Relaxed surfaces of GdCuO2 (R-3m)

Miller indices refer to the conventional cell with roughly a = 3.6 Å, c = 17.2 Å. A slab's termination, or an adsorbate's site, needn't be the most stable one. Unless it was free, the lattice is the bulk crystal's, which may come from another functional.

A (01-12) slab with OH added as an adsorbate (6 Cu, 6 Gd, 1 H and 13 O atoms, net moment 1 μB), relaxed in r2SCAN with the first 14 atoms held:
26
Lattice="6.0385 0 0 -0.0003 7.221 0 0 0 22.4952" pbc="T T F"
O 0.212 0.001 6.6
O 0.212 3.611 6.6
Cu 1.906 0.001 7.191
Gd 5.092 1.806 7.15
Cu 1.906 3.612 7.191
Gd 5.092 5.417 7.15
O 3.64 0.002 7.685
O 3.64 3.612 7.685
O 5.205 1.807 9.376
O 5.205 5.417 9.376
Gd 3.879 0.002 9.998
Cu 0.86 1.807 9.998
Gd 3.879 3.612 9.998
Cu 0.859 5.417 9.998
O 2.541 5.421 10.614
O 2.559 1.807 10.664
O 4.149 3.707 12.293
O 4.159 7.115 12.253
Cu 5.89 3.66 12.787
Gd 2.634 5.417 12.824
Gd 2.842 1.821 12.97
Cu 5.721 0.25 13.186
O 1.466 0.054 13.387
O 1.535 3.578 13.411
O 4.664 1.304 14.394
H 5.245 1.855 14.926

A (01-12) slab with OH added as an adsorbate (6 Cu, 6 Gd, 1 H and 13 O atoms, net moment 1 μB), relaxed in r2SCAN with the first 14 atoms held:
26
Lattice="6.0385 0 0 -0.0003 7.221 0 0 0 22.4952" pbc="T T F"
O 0.212 0.001 6.6
O 0.212 3.611 6.6
Cu 1.906 0.001 7.191
Gd 5.092 1.806 7.15
Cu 1.906 3.612 7.191
Gd 5.092 5.417 7.15
O 3.64 0.002 7.685
O 3.64 3.612 7.685
O 5.205 1.807 9.376
O 5.205 5.417 9.376
Gd 3.879 0.002 9.998
Cu 0.86 1.807 9.998
Gd 3.879 3.612 9.998
Cu 0.859 5.417 9.998
O 2.538 5.418 10.602
O 2.557 1.808 10.68
O 4.174 3.737 12.259
O 4.171 7.1 12.259
Gd 2.639 5.422 12.818
Cu 5.855 0.095 12.973
Gd 2.903 1.805 12.964
Cu 5.845 3.491 13.001
O 1.573 0.063 13.447
O 1.568 3.553 13.444
O 5.092 1.832 14.011
H 5.503 1.811 14.881

A (01-12) slab with OH added as an adsorbate (6 Cu, 6 Gd, 1 H and 13 O atoms, net moment 1 μB), relaxed in r2SCAN with the first 14 atoms held:
26
Lattice="6.0385 0 0 -0.0003 7.221 0 0 0 22.4952" pbc="T T F"
O 0.212 0.001 6.6
O 0.212 3.611 6.6
Cu 1.906 0.001 7.191
Gd 5.092 1.806 7.15
Cu 1.906 3.612 7.191
Gd 5.092 5.417 7.15
O 3.64 0.002 7.685
O 3.64 3.612 7.685
O 5.205 1.807 9.376
O 5.205 5.417 9.376
Gd 3.879 0.002 9.998
Cu 0.86 1.807 9.998
Gd 3.879 3.612 9.998
Cu 0.859 5.417 9.998
O 2.542 1.799 10.681
O 2.542 5.426 10.681
O 4.223 3.612 12.157
O 4.166 0.001 12.352
Cu 5.899 0.002 12.872
Gd 2.749 1.838 12.928
Gd 2.748 5.389 12.927
O 1.318 3.609 13.218
O 1.573 0.002 13.437
Cu 5.579 3.611 13.44
O 4.004 3.617 14.561
H 4.18 3.613 15.507

A (01-12) slab with OH added as an adsorbate (6 Cu, 6 Gd, 1 H and 13 O atoms, net moment 1 μB), relaxed in r2SCAN with the first 14 atoms held:
26
Lattice="6.0385 0 0 -0.0003 7.221 0 0 0 22.4952" pbc="T T F"
O 0.212 0.001 6.6
O 0.212 3.611 6.6
Cu 1.906 0.001 7.191
Gd 5.092 1.806 7.15
Cu 1.906 3.612 7.191
Gd 5.092 5.417 7.15
O 3.64 0.002 7.685
O 3.64 3.612 7.685
O 5.205 1.807 9.376
O 5.205 5.417 9.376
Gd 3.879 0.002 9.998
Cu 0.86 1.807 9.998
Gd 3.879 3.612 9.998
Cu 0.859 5.417 9.998
O 2.566 1.84 10.648
O 2.564 5.385 10.652
O 4.213 0.001 12.151
O 4.288 3.609 12.328
Cu 5.925 0.003 12.445
O 1.556 0.002 12.743
Cu 6.02 3.606 12.84
Gd 2.89 1.763 13.001
Gd 2.891 5.453 13.002
O 1.669 3.606 13.45
O 3.394 7.214 14.611
H 3.114 7.215 15.53

A (01-12) slab (6 Cu, 6 Gd and 12 O atoms), relaxed in r2SCAN with the first 14 atoms held:
24
Lattice="6.0385 0 0 -0.0003 7.221 0 0 0 22.4952" pbc="T T F"
O 0.212 0.001 6.6
O 0.212 3.611 6.6
Cu 1.906 0.001 7.191
Gd 5.092 1.806 7.15
Cu 1.906 3.612 7.191
Gd 5.092 5.417 7.15
O 3.64 0.002 7.685
O 3.64 3.612 7.685
O 5.205 1.807 9.376
O 5.205 5.417 9.376
Gd 3.879 0.002 9.998
Cu 0.86 1.807 9.998
Gd 3.879 3.612 9.998
Cu 0.859 5.417 9.998
O 2.552 1.809 10.609
O 2.553 5.421 10.616
O 4.1 0.012 12.316
O 4.095 3.613 12.314
Cu 5.832 0.011 12.811
Gd 2.642 1.808 12.838
Cu 5.83 3.611 12.799
Gd 2.652 5.422 12.845
O 1.486 0.003 13.401
O 1.485 3.619 13.384
